Relaxed structures: GaAs0.125Sb0.875/AlAs on In0.425Ga0.575As(001)

Each layer is strained to the substrate's lattice, and an alloy is one quasirandom cell.

Bulk GaAs0.125Sb0.875, strained in its (001) plane (GaAs0.125Sb0.875), relaxed in r2SCAN+rVV10:
{"group": "C2", "cell": {"a": 11.672, "b": 11.672, "c": 12.483, "beta": 90.0}, "sites": [["As", "4c", 0.1223, 0.1254, 0.1226], ["Ga", "2a", 0, 0.24, 0], ["Ga", "2a", 0, 0.7498, 0], ["Ga", "2b", 0, 0.2499, 0.5], ["Ga", "2b", 0, 0.7518, 0.5], ["Ga", "4c", 0.0006, 0.4992, 0.2483], ["Ga", "4c", 0.0056, 0.0056, 0.2428], ["Ga", "4c", 0.2431, 0.2451, 0.2412], ["Ga", "4c", 0.2437, 0.0056, 0.0071], ["Ga", "4c", 0.2493, 0.999, 0.5019], ["Ga", "4c", 0.2499, 0.75, 0.2504], ["Sb", "4c", 0.1228, 0.1246, 0.6271], ["Sb", "4c", 0.1246, 0.8774, 0.373], ["Sb", "4c", 0.1251, 0.3727, 0.3728], ["Sb", "4c", 0.1253, 0.8768, 0.8773], ["Sb", "4c", 0.1253, 0.3732, 0.8767], ["Sb", "4c", 0.1273, 0.6253, 0.6271], ["Sb", "4c", 0.1274, 0.6245, 0.1229]]}

Bulk AlAs, strained in its (001) plane (AlAs), relaxed in r2SCAN+rVV10:
{"group": "I-4m2", "cell": {"a": 4.127, "c": 5.492}, "sites": [["Al", "2a", 0, 0, 0], ["As", "2d", 0, 0.5, 0.75]]}

A superlattice of the two layers (24 Al, 28 As, 24 Ga and 20 Sb atoms), relaxed in r2SCAN:
96
Lattice="8.2533 0 0 0 8.2533 0 0 0 35.2276" pbc="T T T"
Ga 4.123 4.127 0.748
Ga 4.048 0.003 0.839
Ga 0.005 4.101 0.789
Ga 0.086 0.03 0.876
As 2.087 0.032 2.342
Sb 2.084 4.113 2.349
Sb 6.174 0.024 2.364
Sb 6.17 4.099 2.35
Ga 2.069 6.295 3.788
Ga 2.144 1.98 3.886
Ga 6.19 6.186 3.885
Ga 6.086 2.062 3.984
Sb 0.011 2.048 5.433
As 4.096 2.044 5.427
Sb 0.026 6.206 5.42
Sb 4.105 6.201 5.419
Ga 4.123 0.088 6.926
Ga 4.107 4.031 6.908
Ga 0.014 4.128 6.997
Ga 8.252 8.252 7.019
Sb 2.083 0.013 8.557
Sb 6.167 0.014 8.554
Sb 2.083 4.111 8.558
Sb 6.169 4.113 8.555
Ga 2.064 2.063 10.149
Ga 2.077 6.189 10.13
Ga 6.176 6.205 10.149
Ga 6.191 2.049 10.165
Sb 0.015 2.043 11.738
Sb 4.114 2.043 11.738
Sb 0.015 6.212 11.744
Sb 4.112 6.214 11.741
Ga 4.13 4.128 13.276
Ga 8.251 4.111 13.299
Ga 0.098 0.02 13.392
Ga 4.04 0.003 13.37
As 2.086 0.031 14.87
Sb 6.179 0.02 14.878
Sb 2.08 4.117 14.859
Sb 6.174 4.102 14.876
Ga 2.068 6.292 16.312
Ga 2.153 1.986 16.408
Ga 6.192 6.19 16.412
Ga 6.086 2.058 16.507
Sb 0.018 2.045 17.944
Sb 0.03 6.209 17.946
Sb 4.102 6.205 17.94
As 4.096 2.043 17.96
Al 4.102 4.03 19.437
Al 4.123 0.091 19.471
Al 0.026 4.12 19.533
Al 0.001 0.005 19.571
As 6.167 4.108 20.849
As 2.088 0.017 20.902
As 6.163 0.018 20.893
As 2.089 4.106 20.896
Al 6.166 6.181 22.239
Al 2.068 2.062 22.291
Al 6.186 2.072 22.274
Al 2.088 6.187 22.255
As 8.25 2.065 23.648
As 8.25 6.186 23.605
As 4.131 2.065 23.659
As 4.131 6.185 23.651
Al -0.001 4.134 25.011
Al 4.128 4.127 25.029
Al 8.251 8.244 25.008
Al 4.13 8.25 25.026
As 2.06 4.128 26.395
As 6.194 4.128 26.395
As 2.06 8.249 26.395
As 6.194 8.249 26.396
Al 2.062 2.064 27.773
Al 6.193 2.063 27.769
Al 2.063 6.186 27.776
Al 6.192 6.187 27.773
As 8.251 2.066 29.149
As 4.131 6.185 29.149
As 8.251 6.185 29.149
As 4.13 2.066 29.15
Al 4.135 4.128 30.538
Al 8.246 4.126 30.534
Al 4.129 8.249 30.521
Al -0.001 8.251 30.516
As 2.061 4.131 31.897
As 6.194 4.13 31.938
As 2.06 8.248 31.887
As 6.194 8.249 31.895
Al 6.192 2.04 33.288
Al 2.064 2.06 33.253
Al 2.053 6.193 33.273
Al 6.2 6.213 33.306
As 0.02 2.043 34.639
As 4.11 2.043 34.633
As 4.109 6.213 34.64
As 0.017 6.212 34.689
